Relaxed surfaces of Ba3CoO5 (P4/ncc)

Miller indices refer to the conventional cell with roughly a = 7.3 Å, c = 11.4 Å. A slab's termination, or an adsorbate's site, needn't be the most stable one. Unless it was free, the lattice is the bulk crystal's, which may come from another functional.

A (100) slab (24 Ba, 8 Co and 40 O atoms), relaxed in r2SCAN+rVV10:
72
Lattice="7.2294 0 0 0 11.6405 0 0 0 29.1768" pbc="T T F"
Ba 0.365 2.461 7.787
Ba 3.25 8.281 7.787
O 3.383 5.594 8.144
O 0.233 11.414 8.143
O 2.814 1.115 8.239
O 0.802 6.936 8.239
Co 1.722 0.004 9.097
Co 1.894 5.824 9.097
O 5.699 2.492 9.186
O 5.146 8.313 9.187
Ba 5.699 5.772 9.311
Ba 5.146 11.592 9.311
O 0.99 4.321 9.555
O 2.626 10.141 9.556
Ba 3.214 2.909 10.247
Ba 0.401 8.73 10.247
O 1.205 1.027 10.49
O 2.41 6.847 10.491
Ba 6.88 2.863 11.504
Ba 3.965 8.683 11.504
O 4.617 4.666 11.652
O 6.227 10.487 11.652
O 4.276 0.988 11.803
O 6.568 6.808 11.804
O 1.864 3.195 12.788
Co 5.452 5.786 12.762
O 1.751 9.016 12.788
Co 5.393 11.607 12.762
Ba 1.816 5.803 12.864
Ba 1.799 11.624 12.864
O 6.494 1.079 13.64
O 4.35 6.899 13.64
O 6.348 4.715 13.879
O 4.496 10.536 13.879
Ba 4.152 2.904 13.983
Ba 6.692 8.725 13.982
Ba 0.537 2.916 15.194
Ba 3.077 8.736 15.194
O 2.733 1.105 15.298
O 0.881 6.925 15.298
O 2.879 4.741 15.537
O 0.735 10.561 15.537
Ba 5.43 0.017 16.313
Ba 5.414 5.837 16.313
Co 1.837 0.034 16.415
O 5.478 2.625 16.389
Co 1.778 5.854 16.415
O 5.365 8.446 16.389
O 0.661 4.833 17.373
O 2.953 10.653 17.373
O 1.002 1.154 17.525
O 2.612 6.974 17.525
Ba 3.265 2.957 17.672
Ba 0.35 8.778 17.673
O 4.819 4.794 18.686
O 6.024 10.614 18.686
Ba 6.828 2.911 18.93
Ba 4.015 8.731 18.93
O 4.604 1.5 19.621
O 6.239 7.319 19.621
Ba 2.083 0.049 19.866
Ba 1.531 5.869 19.865
O 2.083 3.328 19.99
O 1.531 9.148 19.99
Co 5.335 5.816 20.08
Co 5.508 11.637 20.08
O 6.428 4.704 20.938
O 4.415 10.525 20.938
O 6.996 0.226 21.033
O 3.847 6.046 21.033
Ba 3.979 3.359 21.39
Ba 6.864 9.18 21.39

A (101) slab (24 Ba, 8 Co and 40 O atoms), relaxed in r2SCAN+rVV10 with the first 30 atoms held:
72
Lattice="7.2294 0 0 0 13.7027 0 0 0 27.9651" pbc="T T F"
Ba 6.688 5.795 11.988
Ba 3.074 12.646 11.988
O 0.865 3.569 12.12
O 4.36 10.358 12.221
Co 1.807 2.084 12.447
Ba 1.807 8.911 12.432
Co 5.422 8.935 12.447
Ba 5.422 2.108 12.462
O 0.746 0.661 12.673
O 4.479 7.45 12.774
Ba 3.074 5.224 12.907
Ba 6.688 12.075 12.907
O 6.484 9.363 13.823
O 2.75 2.449 13.924
O 5.422 4.411 13.892
O 4.479 13.514 14.041
O 0.746 6.6 14.142
O 1.807 11.552 14.073
Ba 0.541 3.888 15.058
Ba 4.156 10.739 15.058
O 2.75 8.513 15.191
O 6.484 1.599 15.292
Ba 1.807 0.152 15.503
Co 5.422 0.177 15.518
Co 1.807 7.028 15.518
Ba 5.422 7.052 15.533
O 2.869 5.605 15.744
O 6.365 12.394 15.845
Ba 4.156 3.317 15.977
Ba 0.541 10.168 15.977
O 1.809 1.684 8.34
O 3.908 4.534 8.382
O 0.29 10.396 8.416
Ba 4.008 0.934 8.709
Ba 0.582 7.783 8.95
O 2.748 12.214 9.142
O 6.526 5.499 9.231
Ba 1.559 3.826 9.384
Co 5.295 4.152 9.398
Co 1.709 10.783 9.419
O 2.758 9.288 9.516
O 6.031 2.527 9.551
Ba 5.185 10.824 9.597
Ba 0.484 0.257 9.73
Ba 4.068 6.994 9.801
O 5.416 13.048 10.649
O 1.869 6.66 10.847
O 6.254 8.524 10.888
O 4.586 4.54 11.032
O 2.922 1.638 11.123
O 1.009 11.11 11.059
O 4.308 0.622 16.842
O 6.22 4.853 16.906
O 2.643 11.423 16.933
O 0.975 7.439 17.077
O 5.36 9.303 17.119
O 1.813 2.915 17.316
Ba 6.745 2.004 18.236
Ba 3.162 8.969 18.164
Ba 2.045 5.139 18.368
O 4.472 6.675 18.449
O 1.198 13.436 18.414
Co 5.521 5.181 18.546
Co 1.934 11.811 18.567
Ba 5.671 12.138 18.581
O 0.704 10.464 18.734
O 4.481 3.749 18.823
Ba 6.648 8.18 19.015
Ba 3.221 1.327 19.256
O 6.939 5.567 19.549
O 5.42 0.576 19.625
O 3.321 11.429 19.583

A (111) slab (36 Ba, 12 Co and 60 O atoms, net moment 4 μB), relaxed in r2SCAN+rVV10:
108
Lattice="10.2239 0 0 5.1119 12.7135 0 0 0 29.8415" pbc="T T F"
Co 12.855 10.584 8.237
Ba 5.221 4.121 8.372
Ba 7.77 7.126 8.406
O 13.478 9.051 8.36
O 11.326 11.275 8.456
O 14.166 11.593 8.457
O 2.93 2.774 8.57
O 5.21 6.466 8.904
Ba 4.338 0.378 9.14
Ba 0.737 0.621 9.177
O 10.123 7.376 9.225
O 7.679 4.761 9.358
Ba 12.707 6.788 9.429
O 7.609 11.417 9.591
O 6.319 2.199 9.826
O 9.179 2.217 10.227
Co 7.724 3.22 10.298
Co 2.632 3.264 10.263
Ba 5.253 9.744 10.277
Ba 10.031 9.609 10.388
O 11.631 4.5 10.642
Ba 12.76 12.675 10.679
O 7.538 8.184 10.797
O 4.138 4.079 10.85
O 2.359 1.712 11.121
Ba 9.531 5.806 11.311
O 5.073 12.147 11.349
O 10.168 12.452 11.448
Ba 5.859 5.967 11.47
O 12.619 10.163 11.611
O 3.837 7.604 11.734
O 7.526 3.764 12.006
Ba 7.627 11.988 12.097
O 11.276 7.607 12.219
Co 12.751 8.592 12.455
Ba 5.135 2.205 12.584
Co 7.629 8.571 12.561
Ba 10.245 2.257 12.691
Ba 2.583 5.265 13.034
O 9.006 9.645 12.95
O 6.176 9.492 13.055
O 7.705 0.776 13.189
O 7.781 7.017 13.407
O 10.242 4.786 13.702
Ba 10.983 11.248 13.741
Ba 14.54 11.253 13.749
O 5.092 5.161 13.897
O 2.662 2.798 14.079
O 12.95 8.993 14.198
O 1.141 0.257 14.438
Ba 7.676 4.611 14.463
O 3.984 0.173 14.562
Ba 10.231 7.564 14.82
Co 2.579 1.22 14.921
Co 7.645 1.216 14.92
Ba 5.105 7.585 15.022
O 6.24 2.263 15.279
O 9.082 2.179 15.404
Ba 7.66 10.538 15.378
O 12.61 6.157 15.644
O 12.674 12.351 15.763
O 10.244 9.988 15.945
Ba 4.353 3.902 16.101
Ba 11.019 3.897 16.092
O 5.094 10.364 16.14
O 7.554 8.132 16.434
O 2.518 1.66 16.653
O 9.16 5.657 16.786
Ba 12.753 9.885 16.808
O 6.33 5.505 16.891
Ba 10.203 0.179 17.151
Ba 5.089 0.231 17.257
Co 7.707 6.579 17.281
Co 12.809 6.558 17.386
O 4.06 7.542 17.623
Ba 7.709 3.161 17.744
O 7.81 11.386 17.836
O 11.499 7.546 18.108
O 2.717 4.986 18.23
O 5.168 2.698 18.393
Ba 9.477 9.183 18.371
O 10.263 3.002 18.493
Ba 5.805 9.344 18.53
O 7.864 0.724 18.72
O 7.798 6.966 19.045
O 11.197 11.071 18.991
Ba 2.575 2.474 19.163
O 13.929 10.65 19.199
Ba 5.305 5.541 19.453
Co 7.612 11.93 19.543
O 1.045 0.22 19.614
Ba 10.083 5.406 19.564
Co 12.703 11.885 19.578
O 3.905 0.237 20.015
O 7.727 3.733 20.25
Ba 12.853 8.362 20.412
O 7.656 10.388 20.483
O 5.213 7.774 20.616
Ba 9.487 1.815 20.664
Ba 5.886 2.058 20.702
O 10.126 8.684 20.937
O 12.406 12.376 21.272
O 11.393 3.557 21.385
O 4.01 3.875 21.385
Ba 7.566 8.023 21.435
O 12.081 6.099 21.482
Ba 10.114 11.028 21.47
Co 2.481 4.566 21.605

A (112) slab (36 Ba, 12 Co and 60 O atoms), relaxed in r2SCAN+rVV10:
108
Lattice="10.2239 0 0 0 15.4928 0 0 0 27.3225" pbc="T T F"
O 3.371 7.064 7.953
O 1.743 14.811 7.951
Ba 2.449 4.577 8.164
Ba 2.665 12.325 8.162
Co 2.451 0.805 8.258
Co 2.663 8.551 8.259
O 0.292 5.132 8.394
O 4.822 12.88 8.393
O 3.937 1.516 8.639
O 1.176 9.257 8.642
O 1.293 1.941 8.657
O 3.818 9.691 8.655
Ba 9.426 3.236 9.737
Ba 5.91 10.983 9.737
O 7.623 1.134 9.792
Ba 9.846 7.045 9.8
O 7.712 8.88 9.792
Ba 5.492 14.794 9.799
Ba 5.881 3.021 9.904
Ba 5.421 7.234 9.918
Ba 9.455 10.766 9.903
Ba 9.918 14.981 9.918
O 7.481 5.418 9.952
O 7.857 13.165 9.952
O 3.83 4.696 10.536
O 1.282 12.443 10.534
O 1.083 4.414 11.232
O 4.028 12.161 11.232
Ba 2.554 2.082 11.271
O 2.29 7.157 11.309
Ba 2.558 9.828 11.271
O 2.82 14.903 11.309
O 0.041 1.378 11.629
Co 2.525 5.405 11.584
O 5.071 9.125 11.629
Co 2.586 13.152 11.583
Co 7.609 5.355 11.733
Co 7.728 13.102 11.732
O 5.113 1.766 11.924
O -0.001 9.513 11.925
O 7.752 3.621 12.108
O 7.585 11.368 12.108
Ba 7.7 1.026 12.339
Ba 7.637 8.773 12.339
O 9.009 6.292 12.354
O 6.327 14.038 12.353
O 6.167 6.124 12.471
O 9.169 13.871 12.472
O 2.804 5.274 13.372
O 2.305 13.02 13.371
Ba 10.195 3.673 13.59
Ba 5.142 11.419 13.589
Ba 5.141 3.699 13.732
Ba 0.727 7.559 13.662
Ba 4.298 7.559 13.661
Ba 10.194 11.446 13.734
Ba 0.813 15.306 13.662
Ba 4.385 15.306 13.661
O 2.308 2.098 13.951
O 2.807 9.845 13.952
O 9.168 1.248 14.852
O 6.167 8.993 14.851
O 6.327 1.08 14.968
Ba 7.636 6.345 14.983
O 9.009 8.827 14.969
Ba 7.699 14.092 14.983
O 7.584 3.751 15.214
O 7.75 11.497 15.215
O 10.223 5.606 15.399
O 5.112 13.352 15.398
Co 7.727 2.017 15.59
Co 7.608 9.763 15.59
Co 2.587 1.967 15.738
O 5.07 5.994 15.693
Co 2.526 9.713 15.739
O 0.041 13.74 15.694
O 2.822 0.215 16.013
O 2.292 7.961 16.014
O 4.029 2.958 16.09
Ba 2.558 5.29 16.051
O 1.084 10.704 16.091
Ba 2.554 13.037 16.051
O 1.282 2.676 16.786
O 3.83 10.421 16.789
Ba 9.915 0.137 17.404
O 7.855 1.954 17.37
Ba 9.454 4.351 17.419
Ba 5.418 7.884 17.404
O 7.479 9.7 17.371
Ba 5.881 12.098 17.419
Ba 5.49 0.326 17.523
O 7.712 6.238 17.53
Ba 9.844 8.071 17.523
O 7.624 13.985 17.53
Ba 5.91 4.136 17.585
Ba 9.426 11.882 17.585
O 3.819 5.431 18.666
O 1.175 5.856 18.683
O 1.294 13.174 18.668
O 3.936 13.608 18.68
O 4.82 2.24 18.929
O 0.29 9.985 18.929
Co 2.661 6.567 19.065
Co 2.449 14.314 19.064
Ba 2.663 2.795 19.159
Ba 2.447 10.54 19.16
O 1.741 0.308 19.37
O 3.369 8.054 19.371
